Relaxed structures from a DFT study of Ge (Fd-3m); under a constant hydrostatic pressure of 8 GPa, in shear on (111) along [11-2]

They can include metastable forms, forms that only their symmetry keeps from distorting, and reference structures, such as a clean host or a free molecule. Many lattices were held, and may come from another functional.

The crystal (Ge), relaxed in r2SCAN with the lattice free, under a hydrostatic pressure of 8 GPa:
{"group": "Fd-3m", "origin": 2, "cell": {"a": 5.512}, "sites": [["Ge", "8a", 0.125, 0.125, 0.125]]}

The crystal (Ge), relaxed in r2SCAN with its shear strain held at 1.4% and its other strains free, under a hydrostatic pressure of 8 GPa:
{"group": "C2/m", "cell": {"a": 6.719, "b": 3.904, "c": 3.921, "beta": 125.53}, "sites": [["Ge", "4i", 0.1247, 0.5, 0.8744]]}

The crystal (Ge), relaxed in r2SCAN with its shear strain held at 3.5% and its other strains free, under a hydrostatic pressure of 8 GPa:
{"group": "C2/m", "cell": {"a": 6.677, "b": 3.915, "c": 3.957, "beta": 125.97}, "sites": [["Ge", "4i", 0.1241, 0.5, 0.8735]]}

The crystal (Ge), relaxed in r2SCAN with its shear strain held at 7% and its other strains free, under a hydrostatic pressure of 8 GPa:
{"group": "C2/m", "cell": {"a": 6.613, "b": 3.932, "c": 4.017, "beta": 126.8}, "sites": [["Ge", "4i", 0.1232, 0.5, 0.8721]]}

The crystal (Ge), relaxed in r2SCAN with its shear strain held at 10.5% and its other strains free, under a hydrostatic pressure of 8 GPa:
{"group": "C2/m", "cell": {"a": 6.557, "b": 3.951, "c": 4.079, "beta": 127.75}, "sites": [["Ge", "4i", 0.1221, 0.5, 0.8709]]}

The crystal (Ge), relaxed in r2SCAN with its shear strain held at 14% and its other strains free, under a hydrostatic pressure of 8 GPa:
{"group": "C2/m", "cell": {"a": 6.509, "b": 3.969, "c": 4.141, "beta": 128.77}, "sites": [["Ge", "4i", 0.1208, 0.5, 0.8695]]}

The crystal (Ge), relaxed in r2SCAN with its shear strain held at 17.5% and its other strains free, under a hydrostatic pressure of 8 GPa:
{"group": "C2/m", "cell": {"a": 6.468, "b": 3.983, "c": 4.203, "beta": 129.88}, "sites": [["Ge", "4i", 0.1191, 0.5, 0.8679]]}

The crystal (Ge), relaxed in r2SCAN with its shear strain held at 21% and its other strains free, under a hydrostatic pressure of 8 GPa:
{"group": "C2/m", "cell": {"a": 6.431, "b": 3.999, "c": 4.265, "beta": 131.0}, "sites": [["Ge", "4i", 0.1172, 0.5, 0.8663]]}

The crystal (Ge), relaxed in r2SCAN with its shear strain held at 28% and its other strains free, under a hydrostatic pressure of 8 GPa:
{"group": "C2/m", "cell": {"a": 6.366, "b": 4.029, "c": 4.386, "beta": 133.3}, "sites": [["Ge", "4i", 0.1128, 0.5, 0.8624]]}

The crystal (Ge), relaxed in r2SCAN with its shear strain held at 24.5% and its other strains free, under a hydrostatic pressure of 8 GPa:
{"group": "C2/m", "cell": {"a": 6.394, "b": 4.016, "c": 4.324, "beta": 132.14}, "sites": [["Ge", "4i", 0.1152, 0.5, 0.8645]]}

The crystal (Ge), relaxed in PBEsol with the lattice free, under a hydrostatic pressure of 8 GPa:
{"group": "Fd-3m", "origin": 2, "cell": {"a": 5.499}, "sites": [["Ge", "8b", 0.125, 0.125, 0.625]]}

The crystal (Ge), relaxed in PBEsol with its shear strain held at 1.4% and its other strains free, under a hydrostatic pressure of 8 GPa:
{"group": "C2/m", "cell": {"a": 6.705, "b": 3.896, "c": 3.912, "beta": 125.53}, "sites": [["Ge", "4i", 0.1247, 0.5, 0.8743]]}

The crystal (Ge), relaxed in PBEsol with its shear strain held at 3.5% and its other strains free, under a hydrostatic pressure of 8 GPa:
{"group": "C2/m", "cell": {"a": 6.663, "b": 3.906, "c": 3.948, "beta": 125.99}, "sites": [["Ge", "4i", 0.1241, 0.5, 0.8734]]}

The crystal (Ge), relaxed in PBEsol with its shear strain held at 7% and its other strains free, under a hydrostatic pressure of 8 GPa:
{"group": "C2/m", "cell": {"a": 6.599, "b": 3.925, "c": 4.008, "beta": 126.84}, "sites": [["Ge", "4i", 0.1231, 0.5, 0.872]]}

The crystal (Ge), relaxed in PBEsol with its shear strain held at 10.5% and its other strains free, under a hydrostatic pressure of 8 GPa:
{"group": "C2/m", "cell": {"a": 6.542, "b": 3.942, "c": 4.068, "beta": 127.8}, "sites": [["Ge", "4i", 0.1218, 0.5, 0.8706]]}

The crystal (Ge), relaxed in PBEsol with its shear strain held at 14% and its other strains free, under a hydrostatic pressure of 8 GPa:
{"group": "C2/m", "cell": {"a": 6.494, "b": 3.958, "c": 4.129, "beta": 128.85}, "sites": [["Ge", "4i", 0.1203, 0.5, 0.8691]]}

The crystal (Ge), relaxed in PBEsol with its shear strain held at 17.5% and its other strains free, under a hydrostatic pressure of 8 GPa:
{"group": "C2/m", "cell": {"a": 6.452, "b": 3.974, "c": 4.191, "beta": 129.94}, "sites": [["Ge", "4i", 0.1184, 0.5, 0.8674]]}

The crystal (Ge), relaxed in PBEsol with its shear strain held at 24.5% and its other strains free, under a hydrostatic pressure of 8 GPa:
{"group": "C2/m", "cell": {"a": 6.377, "b": 4.003, "c": 4.311, "beta": 132.19}, "sites": [["Ge", "4i", 0.114, 0.5, 0.8633]]}

The crystal (Ge), relaxed in PBEsol with its shear strain held at 22.75% and its other strains free, under a hydrostatic pressure of 8 GPa:
{"group": "C2/m", "cell": {"a": 6.392, "b": 3.998, "c": 4.28, "beta": 131.63}, "sites": [["Ge", "4i", 0.1153, 0.5, 0.8646]]}

The crystal (Ge), relaxed in PBEsol with its shear strain held at 21% and its other strains free, under a hydrostatic pressure of 8 GPa:
{"group": "C2/m", "cell": {"a": 6.411, "b": 3.99, "c": 4.25, "beta": 131.06}, "sites": [["Ge", "4i", 0.1164, 0.5, 0.8656]]}

The crystal (Ge), relaxed in RPBE with the lattice free, under a hydrostatic pressure of 8 GPa:
{"group": "Fd-3m", "origin": 2, "cell": {"a": 5.603}, "sites": [["Ge", "8b", 0.125, 0.125, 0.625]]}

The crystal (Ge), relaxed in RPBE with its shear strain held at 1.4% and its other strains free, under a hydrostatic pressure of 8 GPa:
{"group": "C2/m", "cell": {"a": 6.83, "b": 3.968, "c": 3.985, "beta": 125.53}, "sites": [["Ge", "4i", 0.1247, 0.5, 0.8744]]}

The crystal (Ge), relaxed in RPBE with its shear strain held at 3.5% and its other strains free, under a hydrostatic pressure of 8 GPa:
{"group": "C2/m", "cell": {"a": 6.787, "b": 3.979, "c": 4.022, "beta": 125.97}, "sites": [["Ge", "4i", 0.1242, 0.5, 0.8735]]}

The crystal (Ge), relaxed in RPBE with its shear strain held at 7% and its other strains free, under a hydrostatic pressure of 8 GPa:
{"group": "C2/m", "cell": {"a": 6.723, "b": 3.997, "c": 4.084, "beta": 126.82}, "sites": [["Ge", "4i", 0.1232, 0.5, 0.8722]]}

The crystal (Ge), relaxed in RPBE with its shear strain held at 10.5% and its other strains free, under a hydrostatic pressure of 8 GPa:
{"group": "C2/m", "cell": {"a": 6.666, "b": 4.016, "c": 4.146, "beta": 127.76}, "sites": [["Ge", "4i", 0.1221, 0.5, 0.8709]]}

The crystal (Ge), relaxed in RPBE with its shear strain held at 14% and its other strains free, under a hydrostatic pressure of 8 GPa:
{"group": "C2/m", "cell": {"a": 6.617, "b": 4.033, "c": 4.209, "beta": 128.8}, "sites": [["Ge", "4i", 0.1207, 0.5, 0.8695]]}

The crystal (Ge), relaxed in RPBE with its shear strain held at 17.5% and its other strains free, under a hydrostatic pressure of 8 GPa:
{"group": "C2/m", "cell": {"a": 6.573, "b": 4.05, "c": 4.271, "beta": 129.88}, "sites": [["Ge", "4i", 0.1191, 0.5, 0.868]]}

The crystal (Ge), relaxed in RPBE with its shear strain held at 24.5% and its other strains free, under a hydrostatic pressure of 8 GPa:
{"group": "C2/m", "cell": {"a": 6.5, "b": 4.082, "c": 4.396, "beta": 132.15}, "sites": [["Ge", "4i", 0.1148, 0.5, 0.8642]]}

The crystal (Ge), relaxed in RPBE with its shear strain held at 21% and its other strains free, under a hydrostatic pressure of 8 GPa:
{"group": "C2/m", "cell": {"a": 6.533, "b": 4.067, "c": 4.332, "beta": 131.01}, "sites": [["Ge", "4i", 0.1172, 0.5, 0.8662]]}
